Relaxed structures: P-4m2 InGaP2(001) [zincblende (100)] on Fm-3m MgS(100)

4 cells of InGaP2(001) on 5 of MgS(100), with [010] along [01-3]; the film is strained by +2.8% and +2.8% in the plane and −2.9% along its normal. The learned potential PET-MAD placed the film on the substrate, for up to three pairs of terminations. DFT then relaxed up to 6 Å on each side of the interface, with the rest of the substrate held and the rest of the film rigid, and the same atoms of each slab alone.

The strained slab of P-4m2 InGaP2(001) [zincblende (100)] alone (16 Ga, 16 In and 32 P atoms), relaxed in r2SCAN+rVV10:
64
Lattice="3.6629 7.3259 0 -7.3259 3.6629 0 0 0 33.6" pbc="T T F"
Ga -4.525 4.581 6.785
Ga 0.969 6.413 6.784
P -1.713 1.051 6.856
P -0.014 4.45 6.856
P -3.544 6.545 6.856
P -1.846 9.944 6.856
In -3.612 1.834 8.46
In -7.274 3.666 8.46
In -1.779 5.497 8.46
In -5.443 7.328 8.46
P -2.687 3.661 9.982
P -6.365 5.5 9.983
P -0.87 7.331 9.983
P -4.519 9.155 9.982
Ga -0.863 2.748 11.255
Ga -4.526 4.579 11.255
Ga 0.969 6.411 11.255
Ga -2.694 8.242 11.255
P -1.782 0.919 12.524
P -5.445 2.75 12.524
P 0.049 4.582 12.524
P -3.614 6.413 12.524
In -3.615 1.833 14.027
In -7.278 3.665 14.027
In -1.783 5.496 14.027
In -5.446 7.328 14.027
P -2.695 3.663 15.529
P -6.358 5.495 15.529
P -0.864 7.326 15.529
P -4.527 9.158 15.529
Ga -0.863 2.748 16.8
Ga -4.526 4.579 16.8
Ga 0.969 6.411 16.8
Ga -2.694 8.242 16.8
P -1.782 0.919 18.07
P -5.445 2.75 18.07
P 0.049 4.582 18.07
P -3.614 6.413 18.07
In -3.615 1.833 19.573
In -7.278 3.665 19.573
In -1.783 5.496 19.573
In -5.446 7.328 19.573
P -2.695 3.663 21.075
P -6.358 5.495 21.075
P -0.864 7.326 21.075
P -4.527 9.158 21.075
Ga -0.863 2.748 22.346
Ga -4.526 4.579 22.346
Ga 0.969 6.411 22.346
Ga -2.694 8.242 22.346
P -1.783 0.912 23.607
P -5.441 2.757 23.607
P 0.054 4.588 23.607
P -3.614 6.406 23.607
In -3.61 1.835 25.12
In -7.274 3.666 25.121
In -1.78 5.497 25.121
In -5.442 7.329 25.12
P -2.817 3.726 26.714
P -6.221 5.432 26.713
P 2.677 5.557 26.714
P -0.726 7.264 26.713
Ga -0.859 2.742 26.781
Ga -2.691 8.237 26.781

The interface (16 Ga, 16 In, 35 Mg, 32 P and 35 S atoms), relaxed in r2SCAN+rVV10:
134
Lattice="3.6629 7.3259 0 -7.3259 3.6629 0 0 0 51.84" pbc="T T F"
S -1.833 1.828 6.647
S -5.496 5.491 6.647
S -1.833 5.491 6.647
S 1.83 5.491 6.647
S -1.833 9.153 6.647
Mg -3.666 3.662 6.831
Mg -0.003 3.662 6.831
Mg -3.666 7.325 6.831
Mg -0.003 7.325 6.831
Mg 3.66 7.325 6.831
Mg -1.832 1.831 9.259
S -3.664 3.66 9.339
S -0.001 3.66 9.339
Mg -5.495 5.494 9.259
Mg -1.832 5.494 9.259
Mg 1.831 5.494 9.259
S -3.664 7.323 9.339
S -0.001 7.323 9.339
Mg -1.832 9.156 9.259
S -3.664 10.986 9.339
Mg 0 0 11.903
S -1.832 1.831 11.903
Mg -3.663 3.663 11.903
Mg 0 3.663 11.903
S -5.494 5.494 11.903
S -1.832 5.494 11.903
S 1.831 5.494 11.903
Mg -3.663 7.326 11.903
Mg 0 7.326 11.903
S -1.832 9.157 11.903
S 0 0 14.493
Mg -1.832 1.831 14.493
S -3.663 3.663 14.493
S 0 3.663 14.493
Mg -5.494 5.494 14.493
Mg -1.832 5.494 14.493
Mg 1.831 5.494 14.493
S -3.663 7.326 14.493
S 0 7.326 14.493
Mg -1.832 9.157 14.493
Mg 0 0 17.083
S -1.832 1.831 17.083
Mg -3.663 3.663 17.083
Mg 0 3.663 17.083
S -5.494 5.494 17.083
S -1.832 5.494 17.083
S 1.831 5.494 17.083
Mg -3.663 7.326 17.083
Mg 0 7.326 17.083
S -1.832 9.157 17.083
S -3.634 3.639 19.619
S -3.692 7.351 19.619
Mg -1.821 1.785 19.663
S 0 3.663 19.666
Mg -5.533 5.458 19.681
Mg -1.793 5.532 19.681
Mg 1.821 5.542 19.664
Mg -1.832 9.159 19.725
S 0.028 7.338 19.753
S 3.634 7.316 19.751
Mg -3.718 3.732 22.045
Mg -3.607 7.26 22.046
Mg 0 3.663 22.159
S -5.474 5.506 22.222
S -1.852 5.484 22.221
S -1.833 9.16 22.323
S -1.806 1.888 22.512
S 1.804 5.439 22.508
Mg -7.204 3.666 22.737
Mg -0.123 7.327 22.727
In -2.476 2.631 24.991
In -4.869 8.36 24.99
P -0.11 7.944 25.496
P -3.571 10.372 25.497
P -1.667 4.83 25.639
P -5.686 6.165 25.639
Ga -1.842 9.158 26.821
Ga -3.676 5.496 26.907
Ga 1.821 7.328 26.896
Ga -0.013 3.667 26.996
P -0.952 1.815 28.223
P -4.588 3.637 28.17
P 0.925 5.519 28.223
P -2.766 7.357 28.17
In -2.761 2.75 29.702
In -6.424 4.582 29.702
In -0.93 6.413 29.702
In -4.593 8.245 29.702
P -1.842 4.58 31.204
P -5.505 6.412 31.204
P -0.01 8.243 31.204
P -3.673 10.075 31.204
Ga -0.009 3.665 32.475
Ga -3.672 5.496 32.475
Ga 1.822 7.328 32.475
Ga -1.841 9.159 32.475
P -0.929 1.836 33.744
P -4.592 3.667 33.744
P 0.903 5.499 33.744
P -2.76 7.33 33.744
In -2.761 2.75 35.248
In -6.424 4.582 35.248
In -0.93 6.413 35.248
In -4.593 8.245 35.248
P -1.842 4.58 36.749
P -5.505 6.412 36.749
P -0.01 8.243 36.749
P -3.673 10.075 36.749
Ga -0.009 3.665 38.02
Ga -3.672 5.496 38.02
Ga 1.822 7.328 38.02
Ga -1.841 9.159 38.02
P -0.929 1.836 39.29
P -4.592 3.667 39.29
P 0.903 5.499 39.29
P -2.76 7.33 39.29
In -2.761 2.75 40.793
In -6.424 4.582 40.793
In -0.93 6.413 40.793
In -4.593 8.245 40.793
P -1.837 4.59 42.294
P -5.509 6.402 42.292
P -0.015 8.233 42.292
P -3.668 10.084 42.294
Ga -0.007 3.666 43.591
Ga -3.673 5.502 43.592
Ga 1.822 7.333 43.592
Ga -1.839 9.161 43.591
P -1.211 1.982 44.949
P -4.299 3.529 44.95
P 1.196 5.36 44.95
P -3.042 7.476 44.949
In -6.423 4.576 45.237
In -0.929 6.407 45.237

The strained slab of P-4m2 InGaP2(001) [zincblende (100)] alone (16 Ga, 16 In and 32 P atoms), relaxed in r2SCAN+rVV10:
64
Lattice="3.6629 7.3259 0 -7.3259 3.6629 0 0 0 33.6" pbc="T T F"
In -2.763 2.752 6.76
In -4.595 8.247 6.763
P -1.702 4.875 7.075
P -5.657 6.124 7.079
P -0.162 7.956 7.075
P -3.534 10.37 7.079
Ga -0.018 3.668 8.443
Ga -3.679 5.499 8.443
Ga 1.813 7.331 8.443
Ga -1.848 9.162 8.443
P -0.94 1.839 9.748
P -4.592 3.665 9.748
P 0.903 5.497 9.748
P -2.771 7.334 9.748
In -2.767 2.75 11.255
In -6.43 4.582 11.255
In -0.935 6.413 11.255
In -4.598 8.245 11.255
P -1.847 4.58 12.757
P -5.51 6.412 12.757
P -0.016 8.243 12.757
P -3.679 10.075 12.757
Ga -0.015 3.665 14.028
Ga -3.678 5.497 14.028
Ga 1.817 7.328 14.028
Ga -1.846 9.159 14.028
P -0.934 1.836 15.298
P -4.597 3.668 15.298
P 0.897 5.499 15.298
P -2.766 7.33 15.298
In -2.767 2.75 16.801
In -6.43 4.582 16.801
In -0.935 6.413 16.801
In -4.598 8.245 16.801
P -1.847 4.58 18.303
P -5.51 6.412 18.303
P -0.016 8.243 18.303
P -3.679 10.075 18.303
Ga -0.015 3.665 19.574
Ga -3.678 5.497 19.574
Ga 1.817 7.328 19.574
Ga -1.846 9.159 19.574
P -0.934 1.836 20.843
P -4.597 3.668 20.843
P 0.897 5.499 20.843
P -2.766 7.33 20.843
In -2.767 2.75 22.346
In -6.43 4.582 22.346
In -0.935 6.413 22.346
In -4.598 8.245 22.346
P -1.842 4.59 23.847
P -5.515 6.402 23.846
P -0.02 8.234 23.846
P -3.674 10.085 23.847
Ga -0.013 3.666 25.145
Ga -3.678 5.502 25.145
Ga 1.816 7.334 25.145
Ga -1.844 9.161 25.145
P -1.216 1.982 26.502
P -4.304 3.529 26.503
P 1.19 5.36 26.503
P -3.048 7.477 26.502
In -6.429 4.576 26.791
In -0.934 6.407 26.791
